Relaxed structures from a DFT study of interstitial H in amorphous InGaZnO4 (cooled at 3 K/ps)

They can include metastable forms and reference structures, such as a clean host or a free molecule. Learned potentials proposed many of the starting structures, and made any amorphous part.

A periodic cell (Ga24HIn24O96Zn24, charge -1), relaxed in HSE06:
169
Lattice="12.7568 0 0 0 12.7568 0 0 0 12.7568" pbc="T T T"
Zn 2.482 10.647 0.085
O 9.609 1.13 0.198
O 12.423 8.241 0.197
O 4.874 10.36 0.344
O 4.931 3.934 0.35
O 2.546 8.64 0.425
Ga 8.626 9.029 0.395
O 9.908 10.474 0.399
O 5.207 7.361 0.52
O 1.68 5.394 0.633
O 5.203 0.737 0.727
O 9.562 7.44 0.665
Zn 12.568 4.707 0.948
Ga 4.272 8.776 1.084
Zn 5.263 5.627 1.227
In 11.908 10.116 1.175
In 6.296 11.669 1.25
O 11.771 2.961 1.302
Ga 8.407 4.334 1.303
Zn 5.76 2.527 1.416
O 2.638 2.357 1.469
In 1.177 7.391 1.484
Zn 12.508 1.016 1.597
O 7.129 5.527 1.772
O 2.466 11.763 1.764
O 7.629 2.747 1.946
O 7.739 9.7 1.897
Zn 8.945 1.253 1.978
Zn 2.577 4.278 2.025
O 12.22 6.158 2.22
O 11.469 12.056 2.196
O 7.915 12.428 2.412
In 3.627 0.728 2.49
O 9.753 4.773 2.476
O 0.574 9.252 2.612
In 9.392 10.968 2.622
In 10.271 6.883 2.664
O 10.661 9.232 2.79
O 4.18 5.239 2.889
O 3.84 8.999 2.921
O 5.113 12.035 3.036
O 4.981 2.298 3.195
In 11.111 3.291 3.291
O 2.073 6.818 3.284
In 1.994 10.556 3.345
O 12.625 1.407 3.502
O 1.348 3.889 3.543
Ga 7.111 6.058 3.538
Zn 7.269 8.773 3.629
O 9.609 1.944 3.741
Ga 3.904 7.151 3.66
O 8.516 7.232 3.72
O 5.809 7.35 3.673
Zn 7.763 2.803 3.978
Ga 4.81 3.89 4.011
Zn 4.807 10.342 4.046
Ga 12.043 9.245 4.056
Zn 6.761 12.397 4.063
Ga 11.745 12.496 4.093
In 0.518 5.717 4.258
O 2.62 0.94 4.427
Ga 1.302 2.281 4.434
O 6.624 4.407 4.391
O 11.988 7.383 4.538
O 6.673 10.428 4.528
O 0.13 11.012 4.49
O 9.956 11.755 4.493
O 11.639 4.483 4.843
O 7.377 1.182 5.033
O 3.133 10.668 5.088
O 3.681 3.911 5.458
O 3.685 7.132 5.501
O 11.452 0.705 5.729
In 9.389 0.799 5.709
O 11.175 9.43 5.743
O 0.911 2.508 6.241
Zn 10.32 4.794 6.177
Ga 3.133 5.528 6.206
Ga 11.212 7.646 6.198
In 3.028 12.533 6.19
O 8.748 3.504 6.276
O 9.718 6.62 6.282
Zn 9.686 10.611 6.299
Zn 6.981 4.435 6.429
O 1.317 5.643 6.427
O 8.287 9.202 6.442
O 6.938 6.327 6.519
O 5.214 12.227 6.515
Zn 6.311 1.116 6.608
O 1.091 8.912 6.663
In 6.654 10.459 6.69
Zn 5.292 7.184 6.845
O 5.161 9.069 6.826
In 3.123 9.184 6.792
In 12.728 10.622 6.755
O 8.247 12.014 6.794
O 1.082 12.363 6.914
Ga 12.722 1.078 6.982
Ga 8.26 7.467 7.006
Zn 3.885 2.808 7.086
O 5.886 2.976 7.181
Zn 0.737 4.015 7.515
O 4.363 5.584 7.582
O 11.022 11.412 7.662
O 11.793 7.171 7.837
O 3.454 1.071 7.934
O 9.797 1.346 7.975
Ga 9.31 3.122 8.015
O 10.812 4.16 8.038
O 3.172 10.977 8.111
In 0.99 7.118 8.201
H 10.328 9.101 8.189
O 2.604 3.619 8.396
O 2.916 7.779 8.368
O 6.53 0.9 8.64
O 12.639 1.66 8.711
In 4.858 12.239 8.652
O 8.363 7.614 8.847
In 8.289 12.411 8.833
Ga 6.405 2.704 9.032
O 6.716 10.81 8.958
Ga 3.784 4.883 9.133
Zn 10.314 7.447 9.078
O 8.012 3.595 9.231
O 0.382 5.053 9.189
Ga 10.957 10.261 9.151
O 0.169 10.247 9.258
Ga 1.889 11.049 9.409
In 2.041 1.882 9.543
Ga 10.947 1.288 9.601
Zn 8.11 9.291 9.675
O 5.056 3.724 9.76
Ga 11.446 4.56 9.803
O 9.336 10.836 9.947
O 1.567 12.661 10.195
O 10.128 5.862 10.281
O 9.012 0.835 10.362
In 3.261 7.986 10.416
O 10.944 2.91 10.537
O 1.192 7.351 10.459
Zn 8.449 4.993 10.648
O 3.394 5.8 10.639
O 5.184 8.571 10.555
O 11.087 8.636 10.575
O 4.85 12.132 10.693
O 11.364 12.593 10.746
O 2.417 9.972 10.845
In 0.355 9.116 11.119
O 1.391 3.193 11.178
In 1.388 5.288 11.204
In 5.946 10.397 11.181
O 3.439 1.688 11.27
O 6.384 2.226 11.271
O 6.729 5.503 11.293
Ga 5.643 4.04 11.473
Ga 0.256 12.493 11.473
Zn 6.274 7.336 11.612
O 7.627 8.852 11.621
Ga 5.035 0.921 11.661
Zn 8.268 2.046 11.684
In 9.432 12.052 11.799
O 12.079 5.247 11.861
In 10.962 7.005 11.961
O 7.326 11.692 12.174
O 8.911 3.861 12.347
Zn 10.707 2.817 12.444
O 0.377 10.878 12.394
Ga 2.133 2.152 12.5
O 0.714 0.941 12.74

A periodic cell (Ga24HIn24O96Zn24, charge +1), relaxed in r2SCAN:
169
Lattice="12.7568 0 0 0 12.7568 0 0 0 12.7568" pbc="T T T"
Zn 2.614 10.707 0.042
O 9.604 1.157 0.211
O 12.394 8.252 0.203
O 4.904 3.942 0.348
O 4.799 10.353 0.318
Ga 8.566 8.994 0.439
O 9.854 10.449 0.444
O 5.175 7.34 0.488
O 2.48 8.688 0.465
O 5.174 0.767 0.739
O 1.686 5.394 0.659
O 9.55 7.433 0.693
Zn 12.566 4.712 0.949
Ga 4.234 8.742 1.055
Zn 5.269 5.62 1.224
In 11.896 10.154 1.239
O 11.769 2.994 1.304
Ga 8.436 4.387 1.296
In 6.234 11.669 1.271
Zn 5.77 2.547 1.404
O 2.567 2.373 1.478
In 1.165 7.403 1.514
Zn 12.488 1.048 1.583
O 2.491 11.846 1.664
O 7.135 5.569 1.772
O 7.642 2.774 1.893
Zn 8.941 1.237 1.993
Zn 2.579 4.278 2.05
O 7.69 9.64 1.953
O 12.238 6.156 2.221
O 11.403 12.139 2.153
O 7.9 12.415 2.387
In 3.625 0.775 2.495
O 9.748 4.83 2.512
In 10.319 6.968 2.729
O 0.62 9.29 2.654
In 9.345 10.895 2.685
O 4.186 5.268 2.894
O 3.884 8.99 2.91
O 10.769 9.26 2.883
O 5.098 12.043 3.05
O 4.985 2.348 3.197
In 2.137 10.56 3.212
In 11.075 3.317 3.295
O 2.06 6.831 3.313
O 12.546 1.504 3.497
Ga 7.144 6.063 3.545
O 1.403 3.905 3.606
Ga 3.911 7.134 3.647
O 9.571 1.954 3.742
O 8.552 7.222 3.843
O 5.827 7.336 3.799
Zn 7.309 8.759 3.757
Zn 7.697 2.797 3.902
Ga 4.81 3.93 4.042
Zn 4.891 10.319 4.04
Ga 11.598 12.625 4.032
Zn 6.762 12.427 4.057
Ga 12.316 9.223 4.227
In 0.499 5.71 4.264
O 0.227 11.325 4.304
O 2.597 0.949 4.433
Ga 1.272 2.275 4.44
O 6.643 4.418 4.415
O 11.883 7.33 4.535
O 6.736 10.467 4.535
O 9.887 11.81 4.494
O 11.657 4.442 4.899
O 7.318 1.226 5.021
O 3.208 10.736 4.988
H 0.578 11.594 5.205
O 3.71 3.987 5.52
O 3.62 7.161 5.489
In 9.318 0.886 5.733
O 11.132 9.514 5.691
O 11.378 0.686 5.765
O 0.994 9.137 5.802
Ga 11.095 7.713 6.145
Zn 10.343 4.728 6.214
Ga 3.062 5.571 6.247
In 2.993 12.503 6.197
O 0.916 2.407 6.275
O 8.786 3.433 6.332
Zn 9.632 10.635 6.266
Zn 7.028 4.392 6.431
O 8.269 9.146 6.39
O 1.226 5.634 6.476
In 3.013 9.161 6.499
O 5.221 12.255 6.498
Zn 6.264 1.155 6.602
O 9.789 6.553 6.562
O 6.934 6.273 6.68
Zn 5.312 7.217 6.718
O 5.088 9.088 6.728
In 6.633 10.457 6.696
O 0.92 12.126 6.704
O 8.25 12.011 6.806
Ga 12.711 0.952 6.972
Zn 3.855 2.779 7.061
Ga 8.247 7.453 7.068
O 5.865 3.008 7.212
In 12.633 10.229 7.179
Zn 0.674 3.912 7.498
O 4.174 5.855 7.688
O 11.869 7.885 7.831
O 3.399 1.066 7.912
O 10.841 11.007 7.906
O 9.805 1.303 8.017
O 3.17 11.003 8.011
Ga 9.347 3.098 8.087
O 10.859 4.133 8.106
O 2.468 8.147 8.238
In 0.854 6.894 8.304
O 2.587 3.623 8.37
O 6.547 0.911 8.644
In 4.869 12.247 8.626
O 12.644 1.514 8.719
O 8.515 7.77 8.868
O 6.683 10.808 8.948
In 8.292 12.412 8.857
Ga 6.427 2.711 9.056
Ga 3.784 4.849 9.125
Zn 10.4 7.566 9.097
O 0.353 5.028 9.163
O 8.05 3.589 9.296
O 0.312 10.293 9.294
Ga 2.041 11.047 9.436
Ga 10.945 1.232 9.62
In 2.058 1.875 9.55
Zn 8.037 9.342 9.749
Ga 11.034 10.613 9.686
O 5.065 3.734 9.76
Ga 11.454 4.541 9.913
O 9.207 10.863 10.11
In 3.283 7.984 10.177
O 1.648 12.644 10.239
O 10.166 5.951 10.257
O 9.083 0.829 10.411
O 5.21 8.535 10.429
O 1.181 7.307 10.471
O 11.133 8.841 10.523
O 11.001 2.847 10.573
O 3.406 5.849 10.591
O 11.411 12.341 10.628
Zn 8.475 5.056 10.659
O 4.77 12.14 10.677
O 2.539 9.95 10.858
O 1.38 3.22 11.154
In 0.489 9.106 11.192
In 5.86 10.388 11.163
O 3.45 1.741 11.283
O 6.402 2.229 11.263
In 1.449 5.3 11.272
O 6.743 5.508 11.295
Ga 5.653 4.042 11.481
Ga 0.303 12.454 11.476
Zn 6.23 7.322 11.585
Ga 5.034 0.922 11.665
Zn 8.3 2.119 11.656
O 7.553 8.853 11.667
O 12.082 5.247 11.827
In 9.272 12.064 11.94
In 10.957 7.036 11.987
O 7.191 11.739 12.169
O 8.964 3.92 12.333
O 0.409 10.867 12.424
Ga 2.108 2.171 12.495
Zn 10.724 2.809 12.471
O 0.614 1.009 12.671

A periodic cell (Ga24HIn24O96Zn24, charge +1), relaxed in HSE06:
169
Lattice="12.7568 0 0 0 12.7568 0 0 0 12.7568" pbc="T T T"
Zn 2.592 10.697 0.07
O 9.588 1.142 0.201
O 12.408 8.259 0.197
O 4.927 3.949 0.334
O 4.81 10.358 0.334
Ga 8.581 9.001 0.435
O 9.865 10.457 0.433
O 5.167 7.347 0.498
O 2.484 8.695 0.493
O 5.17 0.773 0.726
O 1.673 5.403 0.659
O 9.575 7.446 0.676
Zn 12.548 4.726 0.949
Ga 4.238 8.751 1.069
Zn 5.27 5.624 1.227
In 11.901 10.148 1.234
O 11.758 2.997 1.308
Ga 8.431 4.369 1.297
In 6.223 11.702 1.262
Zn 5.757 2.552 1.41
O 2.577 2.368 1.468
In 1.166 7.406 1.519
Zn 12.482 1.051 1.584
O 2.5 11.839 1.7
O 7.138 5.555 1.768
O 7.635 2.771 1.912
Zn 8.923 1.234 1.988
Zn 2.568 4.277 2.049
O 7.737 9.628 1.965
O 12.231 6.175 2.221
O 11.409 12.126 2.154
O 7.904 12.396 2.377
In 3.619 0.779 2.51
O 9.757 4.823 2.485
In 10.31 6.961 2.71
O 0.62 9.298 2.66
In 9.363 10.895 2.668
O 4.183 5.269 2.894
O 3.884 8.99 2.92
O 10.777 9.259 2.871
O 5.109 12.063 3.041
O 4.966 2.357 3.196
In 2.128 10.555 3.234
In 11.064 3.314 3.292
O 2.059 6.823 3.31
O 12.543 1.5 3.5
Ga 7.141 6.059 3.533
O 1.396 3.905 3.608
O 9.578 1.947 3.74
Ga 3.911 7.136 3.652
Zn 7.305 8.751 3.744
O 8.556 7.204 3.822
O 5.828 7.329 3.777
Zn 7.709 2.796 3.925
Ga 4.808 3.937 4.041
Zn 4.878 10.345 4.033
Ga 11.6 12.619 4.028
Zn 6.784 12.408 4.053
Ga 12.302 9.219 4.215
In 0.494 5.708 4.253
O 0.227 11.326 4.311
O 2.598 0.956 4.443
Ga 1.265 2.275 4.439
O 6.639 4.422 4.414
O 11.908 7.335 4.54
O 6.718 10.456 4.543
O 9.888 11.798 4.481
O 11.642 4.457 4.872
O 7.337 1.209 5.03
O 3.202 10.743 4.996
H 0.575 11.599 5.205
O 3.715 3.996 5.52
O 3.628 7.163 5.491
In 9.324 0.847 5.726
O 11.148 9.508 5.692
O 11.373 0.671 5.763
O 1.01 9.156 5.827
Ga 11.128 7.71 6.15
Zn 10.34 4.739 6.212
Ga 3.066 5.578 6.241
In 2.988 12.502 6.204
O 0.893 2.413 6.266
O 8.775 3.463 6.333
Zn 9.631 10.611 6.272
Zn 7.017 4.409 6.436
O 8.254 9.149 6.383
O 1.236 5.637 6.478
O 9.799 6.574 6.541
In 3.016 9.166 6.517
O 5.218 12.247 6.511
Zn 6.277 1.141 6.607
O 6.934 6.29 6.707
In 6.625 10.45 6.698
O 0.919 12.137 6.698
Zn 5.301 7.22 6.764
O 5.078 9.092 6.761
O 8.255 12.003 6.815
Ga 12.707 0.957 6.965
Zn 3.858 2.784 7.064
Ga 8.261 7.459 7.062
O 5.866 2.999 7.209
In 12.643 10.246 7.173
Zn 0.699 3.921 7.496
O 4.17 5.833 7.688
O 11.885 7.86 7.835
O 3.396 1.059 7.906
O 10.85 10.982 7.901
O 9.801 1.31 8.011
O 3.165 11.008 8.023
Ga 9.338 3.099 8.073
O 10.84 4.14 8.109
O 2.485 8.122 8.242
In 0.864 6.891 8.314
O 2.588 3.608 8.383
O 6.543 0.908 8.646
In 4.867 12.242 8.623
O 12.642 1.509 8.712
O 8.54 7.795 8.852
O 6.684 10.809 8.946
In 8.279 12.406 8.857
Ga 6.42 2.709 9.049
Ga 3.777 4.843 9.13
Zn 10.414 7.564 9.102
O 0.348 5.035 9.164
O 8.045 3.576 9.292
O 0.315 10.296 9.287
Ga 2.038 11.048 9.446
Ga 10.942 1.236 9.609
In 2.056 1.869 9.553
Ga 11.037 10.618 9.681
O 5.069 3.74 9.76
Zn 8.034 9.346 9.756
Ga 11.45 4.54 9.904
O 9.213 10.869 10.103
In 3.275 7.988 10.18
O 1.639 12.645 10.238
O 10.174 5.954 10.27
O 9.084 0.813 10.399
O 1.178 7.314 10.476
O 5.189 8.55 10.457
O 11.144 8.849 10.525
O 11.002 2.847 10.57
O 3.378 5.856 10.574
O 11.415 12.344 10.614
Zn 8.479 5.048 10.656
O 4.791 12.143 10.669
O 2.524 9.943 10.863
O 1.399 3.226 11.154
In 0.485 9.112 11.183
In 5.852 10.39 11.179
O 3.436 1.721 11.276
O 6.394 2.227 11.255
In 1.441 5.303 11.277
O 6.745 5.518 11.279
Ga 5.674 4.046 11.473
Ga 0.296 12.455 11.473
Zn 8.296 2.108 11.632
Zn 6.225 7.332 11.6
Ga 5.026 0.929 11.655
O 7.553 8.862 11.673
O 12.084 5.257 11.827
In 9.263 12.059 11.93
In 10.977 7.043 11.982
O 7.194 11.723 12.178
O 8.947 3.902 12.333
O 0.404 10.869 12.421
Ga 2.105 2.164 12.491
Zn 10.71 2.799 12.47
O 0.614 1.003 12.671

A periodic cell (Ga24HIn24O96Zn24, charge +1), relaxed in r2SCAN:
169
Lattice="12.7568 0 0 0 12.7568 0 0 0 12.7568" pbc="T T T"
Zn 2.585 10.71 0.029
O 12.395 8.247 0.14
O 9.607 1.137 0.205
O 2.577 8.53 0.291
O 4.786 10.36 0.331
O 4.903 3.925 0.364
O 5.091 7.319 0.389
Ga 8.571 9.019 0.429
O 9.853 10.478 0.414
O 1.645 5.381 0.632
O 5.164 0.763 0.724
O 9.529 7.438 0.665
Zn 12.534 4.7 0.947
Ga 4.278 8.755 1.102
Zn 5.242 5.626 1.207
In 11.877 10.135 1.157
O 11.76 2.964 1.313
Ga 8.399 4.365 1.298
In 6.241 11.678 1.258
Zn 5.761 2.533 1.424
O 2.545 2.364 1.464
In 1.147 7.384 1.474
Zn 12.474 1.006 1.619
O 7.115 5.58 1.732
O 2.439 11.795 1.688
O 7.623 2.77 1.937
O 7.676 9.684 1.926
Zn 8.935 1.264 1.985
Zn 2.568 4.276 2.018
O 12.203 6.16 2.204
O 11.468 12.054 2.203
O 7.877 12.453 2.399
In 3.587 0.766 2.468
O 9.724 4.787 2.508
O 0.574 9.252 2.553
In 9.337 10.959 2.637
In 10.258 6.902 2.682
O 10.648 9.221 2.785
O 4.17 5.261 2.884
O 3.798 8.999 2.888
O 5.059 12.065 3.021
O 4.947 2.324 3.198
In 11.091 3.293 3.3
O 2.063 6.834 3.283
In 1.951 10.624 3.299
O 12.573 1.411 3.534
Ga 7.091 6.084 3.506
O 1.377 3.894 3.571
Ga 3.898 7.146 3.653
O 5.796 7.385 3.677
O 9.583 1.943 3.754
O 8.509 7.228 3.778
Zn 7.321 8.804 3.79
Zn 7.748 2.83 3.965
Ga 4.797 3.917 4.022
Ga 12.052 9.259 4.036
Zn 4.797 10.346 3.968
Zn 6.697 12.465 4.048
Ga 11.736 12.461 4.117
In 0.515 5.717 4.244
O 2.569 0.919 4.419
Ga 1.27 2.277 4.441
O 6.619 4.435 4.387
O 11.996 7.387 4.526
O 6.633 10.497 4.494
O 0.146 10.99 4.492
O 9.934 11.742 4.491
O 11.662 4.465 4.869
O 7.339 1.219 5.029
O 3.136 10.681 5.03
O 3.695 3.972 5.503
O 3.666 7.176 5.509
In 9.362 0.809 5.689
O 11.183 9.44 5.725
O 11.436 0.58 5.804
Zn 10.321 4.759 6.166
Ga 3.09 5.569 6.219
Ga 11.238 7.651 6.186
O 8.241 9.157 6.18
Zn 9.651 10.571 6.244
In 2.997 12.521 6.191
O 0.9 2.501 6.264
O 8.762 3.477 6.274
O 9.779 6.589 6.343
Zn 7.004 4.418 6.413
O 1.272 5.708 6.489
O 5.2 12.261 6.485
Zn 6.257 1.172 6.589
O 6.94 6.294 6.633
In 3.168 9.166 6.591
O 1.155 8.834 6.693
In 6.652 10.49 6.651
O 5.191 9.062 6.811
O 8.263 11.986 6.78
Zn 5.321 7.192 6.931
Ga 8.279 7.484 6.911
In 12.705 10.511 6.898
Ga 12.733 1.05 6.994
O 1.049 12.293 6.966
Zn 3.856 2.813 7.091
O 5.861 3.023 7.194
Zn 0.689 4.026 7.514
O 4.175 5.796 7.693
O 10.881 11.057 7.796
O 3.423 1.084 7.929
O 11.789 7.585 7.913
O 9.79 1.325 7.974
Ga 9.318 3.118 8.024
O 10.823 4.167 8.058
O 3.207 10.947 8.082
In 0.992 7.147 8.245
O 2.572 3.651 8.394
O 6.541 0.923 8.619
O 2.969 8.025 8.576
In 4.872 12.251 8.63
O 12.618 1.622 8.73
O 8.487 7.85 8.718
In 8.293 12.442 8.818
H 2.805 8.925 8.899
O 6.684 10.829 8.935
Ga 6.411 2.724 9.045
Zn 10.32 7.535 9.099
Ga 3.746 4.886 9.179
O 0.344 5.132 9.159
O 0.287 10.31 9.243
O 8.034 3.597 9.253
Ga 1.982 11.121 9.426
In 2.033 1.9 9.536
Ga 10.925 1.285 9.601
Ga 11.071 10.623 9.559
O 5.055 3.756 9.745
Zn 8.052 9.377 9.699
Ga 11.424 4.584 9.838
O 9.242 10.889 10.02
O 10.099 5.943 10.264
O 1.618 12.695 10.253
O 9.065 0.858 10.386
O 10.949 2.903 10.549
O 1.217 7.338 10.483
O 5.175 8.538 10.536
O 11.085 8.857 10.481
O 11.394 12.373 10.579
Zn 8.455 4.987 10.671
O 4.772 12.156 10.685
O 3.39 5.722 10.755
O 2.491 9.997 10.86
In 3.299 7.869 10.969
In 0.416 9.139 11.101
O 6.383 2.238 11.246
O 1.296 3.177 11.152
In 1.341 5.256 11.212
In 5.863 10.399 11.15
O 3.429 1.777 11.28
O 6.731 5.495 11.296
Ga 5.604 4.05 11.479
Ga 0.258 12.477 11.468
Zn 6.332 7.33 11.572
O 7.612 8.859 11.623
Ga 5.008 0.949 11.655
Zn 8.273 2.098 11.667
O 12.022 5.243 11.836
In 9.293 12.065 11.869
In 10.928 7.042 11.954
O 7.215 11.718 12.159
O 8.936 3.885 12.347
O 0.387 10.874 12.386
Ga 2.066 2.162 12.487
Zn 10.722 2.819 12.454
O 0.588 0.987 12.703

A periodic cell (Ga24HIn24O96Zn24, charge +1), relaxed in HSE06:
169
Lattice="12.7568 0 0 0 12.7568 0 0 0 12.7568" pbc="T T T"
Zn 2.578 10.697 0.05
O 12.407 8.253 0.137
O 9.595 1.125 0.197
O 4.926 3.933 0.346
O 2.592 8.52 0.288
O 4.795 10.366 0.344
O 5.132 7.328 0.431
Ga 8.583 9.031 0.416
O 9.865 10.485 0.404
O 1.629 5.388 0.637
O 9.546 7.452 0.635
O 5.164 0.769 0.713
Zn 12.513 4.719 0.953
Ga 4.286 8.756 1.099
Zn 5.249 5.622 1.215
In 11.882 10.13 1.155
In 6.232 11.707 1.249
O 11.749 2.97 1.321
Ga 8.395 4.343 1.295
Zn 5.747 2.538 1.427
O 2.559 2.359 1.458
In 1.151 7.389 1.474
Zn 12.466 1.009 1.62
O 7.123 5.557 1.738
O 2.452 11.793 1.715
O 7.617 2.76 1.947
O 7.717 9.672 1.931
Zn 8.919 1.254 1.981
Zn 2.555 4.277 2.023
O 12.19 6.186 2.211
O 11.465 12.043 2.201
O 7.884 12.428 2.39
In 3.587 0.773 2.484
O 9.734 4.785 2.473
O 0.584 9.259 2.546
In 10.237 6.899 2.639
In 9.355 10.951 2.623
O 10.662 9.213 2.773
O 4.169 5.26 2.885
O 3.811 8.988 2.885
O 5.071 12.08 3.014
O 4.934 2.337 3.2
In 11.072 3.293 3.298
O 2.064 6.822 3.271
In 1.935 10.634 3.31
O 12.572 1.402 3.537
Ga 7.095 6.071 3.502
O 1.374 3.893 3.582
Ga 3.897 7.147 3.653
O 5.8 7.364 3.682
O 9.585 1.938 3.752
O 8.515 7.212 3.756
Zn 7.301 8.787 3.751
Zn 7.744 2.816 3.976
Ga 4.794 3.926 4.028
Ga 12.057 9.25 4.028
Zn 4.782 10.365 3.956
Zn 6.723 12.433 4.046
Ga 11.732 12.454 4.113
In 0.508 5.717 4.229
O 2.573 0.929 4.429
Ga 1.259 2.274 4.442
O 6.618 4.433 4.391
O 6.617 10.475 4.502
O 0.14 10.986 4.477
O 9.93 11.734 4.478
O 12.052 7.402 4.554
O 11.647 4.478 4.842
O 7.353 1.197 5.035
O 3.125 10.688 5.029
O 3.707 3.992 5.512
O 3.663 7.186 5.507
In 9.365 0.78 5.681
O 11.193 9.442 5.718
O 11.427 0.57 5.8
Zn 10.322 4.769 6.167
Ga 3.093 5.584 6.221
Ga 11.253 7.66 6.185
O 8.235 9.16 6.21
Zn 9.651 10.556 6.249
In 2.991 12.524 6.197
O 0.879 2.499 6.259
O 8.757 3.499 6.277
O 9.791 6.608 6.337
Zn 7 4.428 6.418
O 1.281 5.713 6.502
O 5.194 12.252 6.496
Zn 6.267 1.156 6.594
In 3.17 9.18 6.592
O 6.943 6.305 6.665
O 1.169 8.858 6.724
In 6.648 10.48 6.652
O 5.178 9.069 6.836
O 8.262 11.981 6.788
Ga 8.29 7.485 6.924
In 12.706 10.511 6.899
O 1.04 12.29 6.939
Ga 12.726 1.046 6.987
Zn 5.318 7.197 6.952
Zn 3.859 2.818 7.097
O 5.862 3.013 7.194
Zn 0.712 4.029 7.516
O 4.157 5.804 7.705
O 10.892 11.036 7.794
O 3.419 1.078 7.924
O 11.803 7.58 7.908
O 9.787 1.326 7.971
Ga 9.313 3.114 8.014
O 10.812 4.165 8.059
O 3.199 10.956 8.095
In 0.991 7.143 8.25
O 2.578 3.639 8.408
O 6.537 0.919 8.62
O 2.948 8.035 8.587
In 4.87 12.246 8.627
O 12.618 1.608 8.724
O 8.51 7.857 8.722
In 8.281 12.435 8.818
H 2.762 8.937 8.879
O 6.685 10.829 8.935
Ga 6.406 2.721 9.039
Zn 10.338 7.531 9.102
O 8.033 3.582 9.249
Ga 3.742 4.885 9.188
O 0.341 5.13 9.168
O 0.282 10.326 9.261
Ga 1.978 11.125 9.438
In 2.031 1.896 9.542
Ga 10.924 1.285 9.593
Ga 11.075 10.633 9.561
O 5.063 3.768 9.746
Zn 8.054 9.379 9.702
Ga 11.423 4.576 9.828
O 9.248 10.896 10.015
O 10.116 5.94 10.269
O 1.608 12.7 10.252
O 9.064 0.841 10.375
O 10.953 2.898 10.546
O 1.198 7.348 10.481
O 11.093 8.86 10.484
O 5.153 8.551 10.575
O 11.395 12.38 10.577
Zn 8.463 4.986 10.661
O 3.356 5.743 10.739
O 4.795 12.16 10.676
In 3.274 7.884 10.941
O 2.475 9.999 10.867
In 0.411 9.149 11.099
O 6.377 2.235 11.233
O 1.317 3.183 11.155
In 1.33 5.258 11.22
In 5.858 10.403 11.164
O 3.418 1.756 11.276
O 6.74 5.506 11.281
Ga 5.636 4.053 11.471
Ga 0.254 12.477 11.469
Ga 5.002 0.953 11.647
Zn 8.272 2.089 11.643
Zn 6.323 7.338 11.592
O 7.607 8.871 11.624
O 12.024 5.255 11.843
In 10.95 7.052 11.942
In 9.286 12.062 11.861
O 7.22 11.701 12.17
O 8.921 3.868 12.342
O 0.384 10.877 12.391
Ga 2.066 2.155 12.486
Zn 10.71 2.809 12.456
O 0.588 0.984 12.704
